Relaxed structures from a DFT study of Al in place of Hf paired with a vacancy of O at the 180° domain wall on (010) in polar orthorhombic (Pca21) Hf0.5Zr0.5O2

They can include metastable forms and reference structures, such as a clean host or a free molecule. Learned potentials proposed many of the starting structures, and made any amorphous part.

The defect with the wall at one place (AlHf35O143Zr36, charge +1), relaxed in r2SCAN+rVV10:
215
Lattice="5.0629 5.2509 0 -5.0629 5.2509 0 -0.0001 0.0004 45.5355" pbc="T T T"
O -1.26 4.107 0
O 3.803 4.107 0
O -3.796 6.327 0.009
O 1.267 6.326 0.009
Hf 0.052 2.567 1.204
Zr -2.434 5.355 1.231
Zr 2.629 5.355 1.231
Hf 0.052 7.818 1.204
O 1.774 1.966 2.232
O 1.775 7.217 2.232
O -0.754 0.829 2.274
O -0.754 6.08 2.274
O -0.835 3.489 2.783
O -3.368 4.555 2.835
O 1.695 4.555 2.835
O -0.835 8.74 2.783
Zr -2.543 2.811 3.878
Zr 2.519 2.811 3.878
Hf -0.014 5.149 3.898
Hf -0.014 10.4 3.898
O -1.254 1.475 4.899
O -3.801 6.491 4.896
O 1.262 6.491 4.896
O -1.254 6.726 4.899
O 1.264 3.873 5.249
O -1.251 4.091 5.248
O 3.812 4.091 5.248
O 1.264 9.124 5.249
Hf 0 2.513 6.249
Hf 0 7.764 6.249
Zr -2.529 5.45 6.255
Zr 2.533 5.45 6.255
O 1.802 1.986 7.248
O 1.803 7.237 7.248
O -0.719 0.778 7.275
O -0.719 6.03 7.275
O -0.713 3.401 7.932
O -0.713 8.652 7.933
O -3.255 4.614 7.959
O 1.808 4.614 7.959
Zr -2.526 2.827 8.933
Zr 2.537 2.827 8.933
Hf 0.004 5.139 8.941
Hf 0.004 10.39 8.941
O -1.255 1.468 9.962
O -3.803 6.5 9.96
O 1.26 6.5 9.96
O -1.255 6.719 9.962
O 1.271 3.864 10.309
O -1.246 4.108 10.306
O 3.817 4.108 10.306
O 1.271 9.115 10.31
Hf -0.013 2.529 11.293
Zr -2.543 5.439 11.313
Zr 2.52 5.44 11.312
Hf -0.013 7.78 11.293
O 1.674 1.919 12.385
O -0.858 6.138 12.44
O 4.205 6.137 12.439
O 1.674 7.17 12.384
O -0.75 3.469 12.923
O -0.75 8.719 12.925
O -3.285 4.589 12.968
O 1.778 4.588 12.967
Zr -2.421 2.735 13.953
Hf -4.998 5.202 13.984
Hf 0.065 5.202 13.983
Zr -2.42 7.985 13.953
O -1.275 1.493 15.22
O 1.29 3.706 15.196
O -1.224 4.192 15.231
O 3.837 4.194 15.232
O 1.235 6.408 15.249
O -1.275 6.743 15.223
O 1.291 8.957 15.197
O -3.829 6.408 15.252
Hf -0.036 2.709 16.403
Zr -2.605 5.164 16.424
Zr 2.458 5.166 16.423
Hf -0.036 7.962 16.405
O -1.765 3.308 17.457
O 0.761 4.457 17.495
O -1.766 8.558 17.459
O 0.76 9.71 17.496
O 0.797 1.812 18.038
O 0.797 7.063 18.034
O -1.735 5.955 18.084
O 3.332 5.959 18.079
Hf 0.003 0.136 19.099
Hf 0.001 5.378 19.099
Zr -2.535 7.718 19.078
Zr 2.532 7.721 19.08
O 1.251 3.803 20.127
O -1.26 4.033 20.131
O 3.797 4.036 20.127
O 1.252 9.07 20.128
O -1.288 1.41 20.478
O -3.842 6.442 20.502
O 1.224 6.444 20.479
O -1.292 6.66 20.487
Zr 2.51 5.083 21.446
Hf -0.022 8.031 21.435
Hf -0.013 2.764 21.465
Zr -2.545 5.084 21.462
O -1.823 3.293 22.469
O 0.688 4.509 22.482
O -1.817 8.551 22.493
O 0.698 9.752 22.519
O 0.67 7.135 23.145
O 0.677 1.901 23.227
O -1.872 5.915 23.204
O 3.237 5.909 23.163
Hf -0.024 5.418 24.134
Zr 2.46 7.688 24.102
Hf -0.034 0.154 24.163
Zr -2.544 7.726 24.162
O 1.231 3.868 25.15
O -1.283 4.025 25.153
O 3.782 4.066 25.217
O 1.23 9.077 25.195
O -1.341 1.422 25.482
O 1.226 6.406 25.518
O -1.287 6.674 25.518
O 1.175 1.242 25.711
Hf -0.109 2.835 26.35
Hf 0.015 7.996 26.535
Zr -2.578 5.06 26.567
Zr 2.563 5.108 26.592
O -1.742 3.326 27.538
O -1.743 8.546 27.539
O 0.853 4.151 27.691
O -4.287 4.446 27.675
O 0.916 6.901 28.049
O -1.716 5.987 28.137
O 3.666 5.973 28.151
Hf -0.01 5.31 29.187
Zr 2.567 7.622 29.224
Zr -2.453 7.734 29.246
Al -0.05 10.368 29.157
O -3.928 6.293 29.977
O 3.861 4.04 30.114
O 1.263 3.704 30.237
O -1.289 4.024 30.163
O 1.277 8.898 30.231
O 1.198 6.324 30.502
O -1.321 6.638 30.559
O 3.699 6.652 30.663
Zr -2.653 5.068 31.499
Hf -0.093 2.772 31.56
Zr 2.542 5.057 31.573
Hf -0.001 7.968 31.563
O -1.844 3.342 32.536
O -1.805 8.537 32.493
O 0.654 9.756 32.502
O 0.701 4.484 32.557
O 0.784 1.789 33.068
O -1.806 5.908 33.181
O 0.737 7.107 33.204
O 3.25 5.917 33.259
Hf -0.01 0.12 34.242
Hf -0.015 5.372 34.229
Zr -2.528 7.671 34.207
Zr 2.528 7.686 34.254
O 1.234 3.791 35.184
O -1.282 4.007 35.206
O 3.785 3.997 35.187
O 1.231 9.061 35.187
O -3.811 6.44 35.54
O -1.25 1.373 35.587
O 1.252 6.435 35.584
O -1.269 6.627 35.567
Hf -0.003 2.762 36.584
Zr -2.546 5.063 36.592
Zr 2.523 5.051 36.587
Hf -0.011 8.003 36.581
O -1.828 3.272 37.547
O -1.826 8.516 37.545
O 0.7 4.497 37.574
O 0.691 9.749 37.565
O 0.713 1.859 38.237
O 0.699 7.12 38.25
O -1.813 5.899 38.269
O 3.243 5.897 38.269
Hf -0.006 0.126 39.275
Hf -0.003 5.378 39.279
Zr -2.536 7.688 39.273
Zr 2.524 7.688 39.27
O 1.242 3.798 40.258
O -1.273 4.013 40.258
O 3.79 4.012 40.258
O 1.242 9.052 40.257
O -1.259 1.393 40.614
O -3.807 6.418 40.612
O 1.257 6.418 40.616
O -1.259 6.643 40.618
Hf 0.01 2.74 41.626
Zr -2.523 5.076 41.646
Zr 2.54 5.076 41.647
Hf 0.012 7.992 41.627
O -1.713 3.323 42.667
O -4.247 4.412 42.716
O 0.816 4.412 42.716
O -1.712 8.574 42.667
O 0.756 1.814 43.242
O 0.756 7.066 43.244
O -1.772 5.918 43.283
O 3.292 5.919 43.282
Hf -0.043 0.071 44.322
Hf -0.044 5.322 44.322
Zr -2.617 7.781 44.298
Zr 2.445 7.781 44.298
O -1.248 1.558 45.505
O 1.249 3.778 45.5
O -1.248 6.809 45.505
O 1.249 9.029 45.501

The defect with the wall at one place (AlHf35O143Zr36, charge +1), relaxed in r2SCAN+rVV10:
215
Lattice="5.0629 5.2509 0 -5.0629 5.2509 0 -0.0001 0.0004 45.5355" pbc="T T T"
O 1.242 3.732 0.019
O -1.271 4.074 0.027
O 3.792 4.074 0.029
O -3.875 6.286 0.021
O 1.186 6.285 0.018
O 1.242 8.987 0.017
Hf -0.002 2.517 1.188
Zr -2.499 5.303 1.207
Zr 2.562 5.307 1.209
Hf 0 7.77 1.191
O 1.691 1.883 2.273
O -0.822 6.031 2.296
O 4.24 6.028 2.299
O 1.71 7.152 2.252
O -0.855 3.422 2.799
O 1.676 4.494 2.847
O -0.846 8.674 2.806
O -3.378 4.5 2.86
Zr -2.559 2.745 3.859
Zr 2.504 2.741 3.857
Hf -0.039 5.089 3.871
Hf -0.022 10.357 3.877
O -1.278 1.429 4.934
O 1.23 6.417 4.904
O -1.297 6.667 4.931
O -3.824 6.408 4.973
O 3.814 4.054 5.24
O 1.265 3.771 5.256
O -1.252 4.052 5.253
O 1.273 9.041 5.275
Zr 2.512 5.373 6.226
Hf -0.028 7.712 6.217
Hf -0.028 2.458 6.259
Zr -2.542 5.357 6.274
O -0.831 6.047 7.347
O 1.677 7.108 7.29
O 1.617 1.802 7.443
O 4.201 6.032 7.378
O -0.798 3.38 7.885
O 1.751 4.49 7.878
O -0.713 8.67 7.876
O -3.262 4.528 8.009
Zr -2.532 2.674 8.888
Zr 2.644 2.772 8.88
Hf 0.049 5.089 8.9
Hf -4.984 5.177 8.941
O -1.264 6.665 10.025
O -1.279 1.474 10.058
O 3.843 4.17 10.145
O 1.285 6.287 10.056
O 1.305 3.647 10.22
O -1.21 4.072 10.231
O 1.286 8.868 10.306
O -3.879 6.312 10.471
Hf -0.131 2.606 11.317
Hf -0.089 7.718 11.329
Zr -2.543 5.081 11.435
Zr 2.611 5.242 11.427
O -1.44 8.792 12.451
O -0.88 0.941 12.564
O -1.33 6.245 12.637
O 1.325 6.829 12.587
O -1.394 3.579 12.652
O 1.16 4.055 12.735
O -3.867 4.416 12.914
Al -0.003 0.107 13.932
Hf -0.022 5.271 13.936
Zr -2.711 2.824 14.04
Zr 2.603 2.901 14.059
O 1.185 1.259 14.747
O 3.867 4.362 14.942
O -1.382 1.719 15.123
O 1.21 6.442 15.079
O -1.27 6.919 15.13
O -1.232 4.263 15.207
O 1.339 3.925 15.347
O 1.31 9.119 15.472
Hf -0.008 2.611 16.335
Zr -2.577 5.493 16.344
Zr 2.63 5.467 16.367
Hf 0.079 7.759 16.464
O -0.649 0.809 17.324
O 1.775 1.999 17.266
O -0.772 6.051 17.405
O 1.799 7.185 17.417
O -0.84 8.767 17.913
O -0.774 3.447 17.981
O -3.288 4.619 18.043
O 1.757 4.614 18.02
Zr 2.488 2.856 19.02
Hf -0.015 10.428 19.05
Zr -2.544 2.869 19.078
Hf -0.017 5.166 19.053
O -1.256 1.483 20.006
O -3.808 6.542 19.998
O 1.251 6.529 20.035
O -1.265 6.752 20.012
O 1.24 3.901 20.391
O -1.274 4.107 20.397
O 3.78 4.098 20.359
O 1.228 9.173 20.401
Hf -0.016 2.531 21.4
Zr -2.548 5.491 21.406
Zr 2.518 5.47 21.404
Hf -0.022 7.779 21.395
O -0.716 0.784 22.381
O 1.796 2.016 22.363
O -0.727 6.042 22.392
O 1.803 7.267 22.364
O -0.728 3.416 23.064
O -3.269 4.638 23.086
O 1.787 4.635 23.085
O -0.738 8.674 23.055
Zr -2.553 2.845 24.083
Zr 2.51 2.847 24.087
Hf -0.024 5.156 24.091
Hf -0.021 10.406 24.088
O -1.271 1.479 25.069
O -3.819 6.521 25.071
O 1.244 6.519 25.072
O -1.271 6.732 25.072
O 1.233 3.889 25.432
O -1.283 4.114 25.43
O 3.78 4.113 25.427
O 1.231 9.139 25.429
Hf -0.039 2.538 26.433
Hf -0.038 7.789 26.434
Zr -2.568 5.454 26.456
Zr 2.495 5.454 26.456
O 1.683 1.954 27.478
O -0.845 6.119 27.528
O 4.219 6.118 27.526
O 1.684 7.205 27.477
O -0.781 3.463 28.052
O -3.315 4.611 28.094
O 1.748 4.612 28.095
O -0.782 8.715 28.052
Zr -2.467 2.742 29.103
Zr 2.595 2.742 29.102
Hf 0.015 5.201 29.129
Hf 0.015 10.453 29.129
O -1.277 1.488 30.303
O 1.222 3.708 30.309
O -1.278 6.739 30.303
O 1.222 8.96 30.308
O -1.29 4.191 30.354
O 3.773 4.191 30.354
O -3.833 6.411 30.35
O 1.23 6.412 30.35
Hf -0.076 2.694 31.541
Hf -0.075 7.945 31.541
Zr -2.658 5.157 31.57
Zr 2.405 5.157 31.57
O -1.804 3.288 32.569
O 0.726 4.428 32.614
O -1.804 8.539 32.569
O 0.726 9.679 32.614
O 0.802 1.769 33.125
O 0.802 7.02 33.125
O -1.727 5.949 33.177
O 3.336 5.95 33.177
Hf -0.015 0.107 34.236
Hf -0.015 5.358 34.236
Zr -2.548 7.695 34.213
Zr 2.515 7.695 34.213
O 1.226 3.78 35.234
O -1.29 4.012 35.232
O 3.773 4.012 35.232
O 1.226 9.031 35.234
O -1.294 1.379 35.587
O -3.842 6.414 35.587
O 1.221 6.414 35.587
O -1.295 6.63 35.587
Hf -0.029 2.739 36.581
Zr -2.563 5.052 36.586
Zr 2.5 5.052 36.586
Hf -0.029 7.99 36.581
O -1.835 3.264 37.581
O 0.688 4.473 37.608
O -1.835 8.515 37.581
O 0.688 9.724 37.608
O 0.678 1.85 38.267
O -1.843 5.884 38.294
O 3.22 5.885 38.293
O 0.678 7.101 38.267
Hf -0.037 0.109 39.272
Hf -0.037 5.36 39.272
Zr -2.569 7.672 39.263
Zr 2.494 7.672 39.263
O 1.223 3.779 40.292
O -1.291 3.996 40.289
O 3.771 3.996 40.289
O 1.223 9.03 40.291
O -1.305 1.382 40.641
O -3.851 6.39 40.638
O 1.212 6.39 40.638
O -1.305 6.633 40.641
Hf -0.02 2.716 41.621
Zr -2.554 5.055 41.636
Zr 2.509 5.055 41.636
Hf -0.02 7.968 41.621
O -1.707 3.328 42.713
O -1.707 8.579 42.713
O 0.826 4.357 42.766
O 0.826 9.609 42.766
O 0.711 1.777 43.255
O -1.815 5.91 43.293
O 3.248 5.909 43.293
O 0.71 7.028 43.254
Zr 2.389 2.502 44.278
Hf -0.106 5.287 44.303
Hf 4.958 5.287 44.304
Zr 2.388 7.753 44.278
O -1.331 1.524 45.526
O -1.334 6.775 45.529

The defect with the wall at one place (AlHf35O143Zr36, charge +1), relaxed in r2SCAN+rVV10:
215
Lattice="5.0629 5.2509 0 -5.0629 5.2509 0 -0.0001 0.0004 45.5355" pbc="T T T"
O -1.26 4.113 0.016
O 3.803 4.113 0.016
O -3.823 6.333 0.014
O 1.24 6.333 0.014
Hf 0.034 2.571 1.198
Zr -2.454 5.361 1.223
Zr 2.609 5.361 1.223
Hf 0.034 7.822 1.198
O 1.76 1.972 2.237
O 1.76 7.223 2.237
O -0.769 0.829 2.277
O -0.769 6.08 2.277
O -0.833 3.483 2.799
O -3.366 4.566 2.848
O 1.697 4.566 2.848
O -0.833 8.734 2.799
Zr -2.552 2.815 3.873
Zr 2.511 2.815 3.873
Hf -0.023 5.153 3.893
Hf -0.023 10.404 3.893
O -1.269 1.477 4.906
O -3.815 6.497 4.904
O 1.247 6.497 4.904
O -1.269 6.728 4.907
O 1.26 3.876 5.258
O -1.255 4.096 5.257
O 3.808 4.095 5.258
O 1.26 9.128 5.258
Hf -0.01 2.517 6.244
Zr -2.54 5.453 6.25
Hf -0.01 7.769 6.244
Zr 2.523 5.453 6.25
O -0.732 0.785 7.284
O 1.789 1.986 7.258
O -0.733 6.038 7.286
O 1.79 7.238 7.256
O -0.717 3.403 7.939
O -0.715 8.654 7.941
O -3.259 4.619 7.966
O 1.805 4.619 7.966
Zr -2.53 2.832 8.927
Zr 2.535 2.83 8.929
Hf 0 5.143 8.937
Hf 0.001 10.395 8.937
O -1.264 1.473 9.969
O -3.811 6.501 9.974
O 1.25 6.504 9.968
O -1.264 6.724 9.977
O 1.273 3.862 10.317
O -1.245 4.117 10.311
O 3.819 4.116 10.314
O 1.274 9.116 10.319
Hf -0.02 2.531 11.288
Zr -2.547 5.44 11.314
Zr 2.516 5.444 11.309
Hf -0.015 7.785 11.29
O 1.644 1.907 12.411
O 1.659 7.166 12.395
O -0.882 6.163 12.467
O 4.186 6.152 12.455
O -0.759 3.484 12.914
O -0.745 8.738 12.927
O -3.284 4.593 12.982
O 1.778 4.583 12.969
Zr -2.413 2.734 13.946
Zr -2.402 7.986 13.933
Hf -4.993 5.215 13.986
Hf 0.067 5.193 13.976
O -1.283 1.498 15.218
O 1.306 3.68 15.196
O -1.202 4.183 15.241
O 3.852 4.193 15.243
O 1.221 6.398 15.25
O -1.295 6.744 15.237
O 1.302 8.949 15.208
O -3.854 6.384 15.316
Hf -0.019 2.689 16.418
Zr -2.588 5.148 16.431
Zr 2.454 5.163 16.41
Hf -0.043 7.962 16.388
O -1.742 3.309 17.468
O -4.271 4.431 17.547
O 0.773 4.44 17.489
O -1.738 8.568 17.499
O 3.361 5.957 18.039
O 0.798 7.032 18
O 0.791 1.821 18.117
O -1.75 5.959 18.089
Zr 2.478 7.707 19.035
Hf -0.01 0.128 19.114
Hf 0.003 5.381 19.08
Zr -2.519 7.742 19.105
O 1.24 3.83 20.131
O -1.268 4.038 20.134
O 3.794 4.084 20.19
O 1.244 9.039 20.172
O -1.34 1.433 20.412
O 1.232 6.378 20.449
O -1.279 6.682 20.452
O -3.891 6.459 20.665
Hf -0.106 2.809 21.322
Zr -2.569 5.052 21.529
Hf 0.022 7.974 21.495
Zr 2.567 5.111 21.554
O -1.719 3.332 22.515
O -1.717 8.55 22.505
O 0.803 9.667 22.648
O 0.884 4.117 22.674
O 0.962 6.863 22.981
O -1.687 5.995 23.083
O 3.709 5.986 23.09
Hf -0.001 5.298 24.139
Al -0.036 10.36 24.104
Zr 2.576 7.62 24.182
Zr -2.452 7.741 24.198
O -3.914 6.28 24.923
O -1.283 4.031 25.129
O 3.867 4.047 25.07
O 1.271 3.696 25.215
O 1.287 8.887 25.199
O 1.201 6.316 25.453
O -1.32 6.644 25.514
O 3.705 6.657 25.622
Hf -0.096 2.78 26.529
Zr -2.654 5.074 26.453
Zr 2.547 5.059 26.532
Hf -0.001 7.967 26.522
O -1.842 3.35 27.502
O 0.706 4.489 27.524
O -1.8 8.543 27.456
O 0.654 9.761 27.459
O 0.787 1.792 28.03
O -1.802 5.914 28.139
O 3.253 5.923 28.219
O 0.741 7.111 28.164
Hf -0.009 0.123 29.199
Hf -0.015 5.377 29.189
Zr -2.526 7.674 29.166
Zr 2.529 7.689 29.215
O 1.236 3.795 30.145
O 3.786 3.999 30.146
O 1.231 9.066 30.146
O -1.28 4.009 30.166
O -1.25 1.374 30.55
O -3.812 6.445 30.502
O 1.252 6.441 30.547
O -1.27 6.629 30.53
Hf -0.004 2.768 31.542
Zr -2.547 5.064 31.549
Zr 2.521 5.051 31.544
Hf -0.013 8.009 31.539
O -1.84 3.268 32.499
O 0.688 4.507 32.527
O -1.838 8.513 32.498
O 0.679 9.76 32.518
O 0.705 1.867 33.204
O -1.821 5.897 33.236
O 3.235 5.895 33.237
O 0.691 7.129 33.217
Hf -0.002 0.136 34.236
Hf 0.001 5.387 34.239
Zr -2.531 7.684 34.233
Zr 2.529 7.684 34.23
O 1.247 3.816 35.197
O -1.269 4 35.196
O 3.794 3.999 35.196
O 1.247 9.07 35.196
O -1.258 1.372 35.586
O -3.806 6.444 35.585
O 1.258 6.444 35.589
O -1.259 6.623 35.589
Hf -0.001 2.762 36.577
Zr -2.533 5.059 36.585
Zr 2.53 5.059 36.586
Hf 0 8.013 36.577
O -1.823 3.27 37.551
O 0.698 4.5 37.578
O -1.823 8.521 37.551
O 0.698 9.751 37.578
O 0.697 1.873 38.255
O -1.825 5.898 38.282
O 3.239 5.899 38.282
O 0.696 7.124 38.256
Hf -0.008 0.131 39.273
Hf -0.008 5.382 39.273
Zr -2.541 7.691 39.267
Zr 2.521 7.691 39.268
O 1.243 3.804 40.268
O -1.272 4.015 40.267
O 3.791 4.016 40.267
O 1.243 9.055 40.268
O -1.268 1.398 40.625
O -3.815 6.42 40.622
O 1.248 6.42 40.623
O -1.268 6.649 40.625
Hf 0.006 2.744 41.622
Zr -2.527 5.08 41.642
Zr 2.536 5.08 41.642
Hf 0.006 7.995 41.622
O -1.708 3.334 42.68
O -4.241 4.406 42.732
O 0.822 4.406 42.732
O -1.708 8.585 42.681
O 0.743 1.814 43.247
O 0.743 7.065 43.247
O -1.785 5.924 43.289
O 3.278 5.924 43.288
Hf -0.06 0.074 44.317
Zr 2.426 2.536 44.29
Hf -0.06 5.325 44.317
Zr 2.426 7.787 44.29
O -1.274 1.565 45.51
O 1.248 3.784 45.516
O -1.274 6.816 45.51
O 1.248 9.035 45.516

The defect with the wall at one place (AlHf35O143Zr36, charge +1), relaxed in r2SCAN+rVV10:
215
Lattice="5.0629 5.2509 0 -5.0629 5.2509 0 -0.0001 0.0004 45.5355" pbc="T T T"
O 1.273 3.804 0.002
O -3.796 6.351 -0.003
O 1.267 6.351 -0.003
O 1.273 9.054 0.002
Hf 0.073 2.564 1.199
Zr -2.44 5.359 1.215
Zr 2.623 5.359 1.215
Hf 0.074 7.815 1.199
O 1.79 1.945 2.237
O 1.79 7.196 2.237
O -0.73 0.797 2.267
O -0.73 6.048 2.267
O -0.794 3.453 2.799
O -3.323 4.537 2.846
O 1.74 4.537 2.846
O -0.794 8.704 2.8
Zr -2.509 2.784 3.876
Zr 2.554 2.784 3.876
Hf 0.017 5.123 3.885
Hf 0.017 10.374 3.885
O -1.223 1.437 4.9
O -3.767 6.46 4.897
O 1.295 6.46 4.897
O -1.223 6.688 4.901
O 1.305 3.841 5.257
O -1.208 4.053 5.255
O 3.855 4.053 5.255
O 1.305 9.092 5.257
Hf 0.044 2.469 6.238
Zr -2.489 5.411 6.247
Zr 2.574 5.411 6.247
Hf 0.044 7.72 6.238
O 1.86 1.947 7.242
O 1.86 7.197 7.242
O -0.657 0.723 7.268
O -0.658 5.974 7.269
O -0.65 3.341 7.944
O -0.65 8.592 7.945
O -3.188 4.57 7.972
O 1.875 4.571 7.972
Zr -2.474 2.777 8.928
Zr 2.59 2.777 8.929
Hf 0.055 5.077 8.934
Hf 0.054 10.327 8.934
O -1.202 1.388 9.938
O -3.747 6.457 9.937
O 1.315 6.457 9.936
O -1.203 6.64 9.942
O 1.331 3.827 10.326
O -1.184 4.016 10.325
O 1.332 9.081 10.327
O -1.183 9.266 10.327
Hf 0.062 2.438 11.273
Zr -2.468 5.391 11.283
Zr 2.594 5.391 11.286
Hf 0.066 7.692 11.277
O -0.635 0.7 12.321
O -0.64 5.957 12.323
O -3.192 7.163 12.301
O 1.887 7.174 12.289
O -0.614 3.314 12.991
O 1.911 4.544 13.019
O -3.147 4.552 13.027
O -0.603 8.566 13
Zr 2.631 2.747 13.964
Zr -2.431 2.755 13.967
Hf 0.091 5.05 13.969
Hf 0.105 10.316 13.975
O -1.163 1.382 15.002
O -3.704 6.414 15.044
O 1.345 6.424 14.982
O -1.178 6.622 15.011
O 1.377 3.77 15.365
O -1.14 4.02 15.364
O 1.384 9.041 15.385
O -1.138 9.265 15.354
Hf 0.089 2.424 16.338
Zr 2.625 5.352 16.322
Hf 0.089 7.681 16.297
Zr -2.429 5.347 16.372
O 1.798 7.088 17.369
O -0.731 0.759 17.46
O -0.719 6.049 17.472
O -3.316 7.047 17.519
O -0.661 3.365 17.965
O 1.903 4.484 17.992
O -0.566 8.657 17.971
O -3.118 4.526 18.109
Zr -2.363 2.624 18.948
Hf 0.181 5.044 19.015
Hf -4.87 5.124 19.047
Zr -2.237 7.955 18.962
O -1.143 1.4 20.104
O 1.403 6.195 20.211
O -1.152 6.617 20.18
O 1.414 3.516 20.263
O -1.075 4.012 20.342
O 1.411 8.769 20.316
O -1.08 9.35 20.278
O -3.805 6.179 20.674
Hf -0.024 2.492 21.405
Zr 2.658 5.061 21.549
Hf 0.083 7.71 21.459
Zr -2.45 4.937 21.56
O -1.444 8.573 22.542
O -1.383 3.37 22.714
O 1.179 3.897 22.749
O 4.153 6.026 22.735
O 1.326 6.586 22.757
O 1.123 9.332 22.803
O -1.396 6.084 22.911
Hf 0.086 5.123 24.007
Al 0.069 10.294 23.959
Zr -2.469 7.823 24.129
Zr 2.468 7.774 24.146
O -3.827 6.23 24.697
O 3.829 4.224 25.006
O -1.32 4.24 25.18
O 1.242 3.676 25.274
O 1.116 6.329 25.302
O 1.27 8.916 25.295
O -1.416 1.591 25.532
O -1.451 6.842 25.559
Zr -2.715 5.255 26.435
Zr 2.504 5.202 26.481
Hf -0.107 8.077 26.546
Hf -0.22 2.941 26.587
O -4.476 4.658 27.442
O -1.905 3.542 27.546
O 3.228 3.492 27.483
O 0.677 4.636 27.523
O 0.777 1.917 27.988
O -1.821 6.088 28.125
O 3.244 6.117 28.145
O 0.719 7.229 28.133
Hf -0.066 0.252 29.172
Hf -0.07 5.506 29.181
Zr -2.576 7.813 29.158
Zr 2.472 7.822 29.219
O 1.178 3.917 30.142
O 3.729 4.143 30.142
O 1.172 9.19 30.138
O -1.333 4.147 30.172
O 1.197 1.317 30.48
O -1.307 1.504 30.532
O 1.198 6.562 30.532
O -1.322 6.767 30.525
Hf -0.055 2.886 31.539
Zr -2.601 5.195 31.543
Zr 2.47 5.176 31.541
Hf -0.062 8.133 31.539
O -1.886 3.388 32.495
O 3.183 3.385 32.496
O -4.424 4.626 32.515
O 0.648 4.62 32.525
O 0.671 1.978 33.193
O -1.854 6.012 33.228
O 3.204 6.012 33.227
O 0.655 7.241 33.207
Hf -0.037 0.245 34.234
Hf -0.034 5.496 34.236
Zr -2.564 7.792 34.228
Zr 2.496 7.794 34.223
O 1.216 3.919 35.193
O -1.298 4.105 35.192
O 3.764 4.104 35.192
O 1.215 9.173 35.191
O 1.229 1.295 35.578
O -1.288 1.477 35.58
O 1.229 6.545 35.581
O -1.289 6.727 35.584
Hf -0.026 2.857 36.576
Zr -2.56 5.157 36.58
Zr 2.503 5.157 36.58
Hf -0.024 8.109 36.576
O -1.846 3.364 37.546
O 3.218 3.364 37.546
O -4.384 4.591 37.574
O 0.679 4.591 37.574
O 0.681 1.961 38.25
O -1.837 5.985 38.277
O 3.226 5.986 38.276
O 0.68 7.213 38.251
Hf -0.02 0.214 39.272
Hf -0.02 5.465 39.272
Zr -2.55 7.772 39.262
Zr 2.513 7.773 39.262
O 1.235 3.881 40.264
O -1.278 4.091 40.261
O 3.785 4.092 40.261
O 1.235 9.132 40.264
O -1.275 1.474 40.621
O -3.819 6.495 40.617
O 1.244 6.495 40.617
O -1.275 6.725 40.621
Hf 0.007 2.811 41.625
Zr -2.53 5.149 41.633
Zr 2.533 5.149 41.633
Hf 0.007 8.062 41.625
O -1.709 3.401 42.676
O -4.238 4.474 42.723
O 0.825 4.474 42.723
O -1.709 8.652 42.676
O 0.749 1.883 43.249
O 0.749 7.134 43.249
O -1.771 5.99 43.279
O 3.291 5.99 43.279
Hf -0.057 0.118 44.309
Zr 2.456 2.575 44.293
Hf -0.057 5.369 44.309
Zr 2.456 7.826 44.293
O -1.256 1.583 45.519
O -1.244 4.13 45.521
O 3.819 4.13 45.521
O -1.256 6.834 45.519
